Cubic K3SeO4F from first principles

K3SeO4F was built from Tl3TeO4F (P-43m; itself a constructed crystal) by replacing Tl by K, then replacing Te by Se.

We optimised the atoms and lattice with plane-wave HSE06 in VASP, keeping the symmetry. We then ran MS2 (GPAW) on the result. For comparison we relaxed it with r2SCAN (VASP) and the machine-learned potential PET-OMat-S.

Computing times, on virtual CPUs of a shared Intel Xeon server
Method | k-points | One run
HSE06 (VASP) | 3×3×3 | not given
r2SCAN (VASP) | 5×5×5 | not given
MS2 (GPAW) | 5×5×5 | 5.2 min on 2 CPUs
TASK (VASP) | 5×5×5 | not given
HSEsol (VASP) | 3×3×3 | not given
HSE06+BSE (VASP) | 4×4×4 | not given
PET-OMat-S | n/a | under 1 s on 1 CPU
One run is the wall time to compute the 9-atom cell from scratch, at fixed geometry with those k-points, plus any analysis of its bands, orbitals and charges, which differs between methods. Semilocal runs correct the energies, forces and stresses of HSE06 (VASP) and HSEsol (VASP) for a coarse k-mesh, and a single run's time leaves them out. The time of a method with +BSE in its name includes its semilocal bands and screening, but not the run whose gap it borrows.

The HSE06 k-mesh is coarse, which can put its gap about 0.05 eV off.

The crystal is cubic (P-43m). Its primitive cell in extended XYZ format, in Å:
9
Lattice="5.5644 0 0 0 5.5644 0 0 0 5.5644" pbc="T T T"
O 0.949 0.949 0.949
O 0.949 4.615 4.615
O 4.615 4.615 0.949
O 4.615 0.949 4.615
F 2.782 2.782 2.782
Se 0 0 0
K 0 2.782 2.782
K 2.782 0 2.782
K 2.782 2.782 0

K has 2 F at 2.78 and 4 O at 2.76 Å; Se has 4 O at 1.64 Å.

At 0 K, PET-OMat-S finds no imaginary vibration in a supercell of 72 atoms.

Property | HSE06 | r2SCAN | PET-OMat-S | MS2
Band gap (eV) | 6.21 | 4.94 | n/a | 4.86
Formation energy (eV/atom) | −1.760 | −1.861 | n/a | n/a
Volume per atom (Å³) | 19.14 | 18.70 | 19.70 | n/a
Bulk modulus (GPa) | n/a | n/a | 28 | n/a
Harmonic-mean electron mass (m_e) | 0.566 | 0.631 | n/a | 0.588

In HSE06 the conduction edge is mainly O p and O s. TASK in the program VASP disagrees on the harmonic-mean electron mass, giving 1.435 m_e. Excitons were added by the Bethe-Salpeter equation (HSE06+BSE, in VASP), on PBEsol bands moved rigidly to the gap of HSE06. In tests, such excitons' binding energies lay up to 35% above those of published calculations. The ions are held still. In a polar crystal their screening weakens the real binding, at times severalfold if it is well under 1 eV. The equation's k-mesh and limited bands can put its refractive index 5% off, or 10% near the absorption edge. HSE06's gap is often 1 to 3 eV too narrow in a wide-gap crystal, and about 1 eV in a thin film, which puts the excitons too low by as much, and an index up to 15% too high. In HSE06+BSE, the lowest direct exciton's binding energy is 2.89 eV, the lowest bright exciton's energy is 4.90 eV and the mean refractive index at 589 nm is 1.60. The binding energy counts from the smallest direct gap, and that exciton is dark or weak.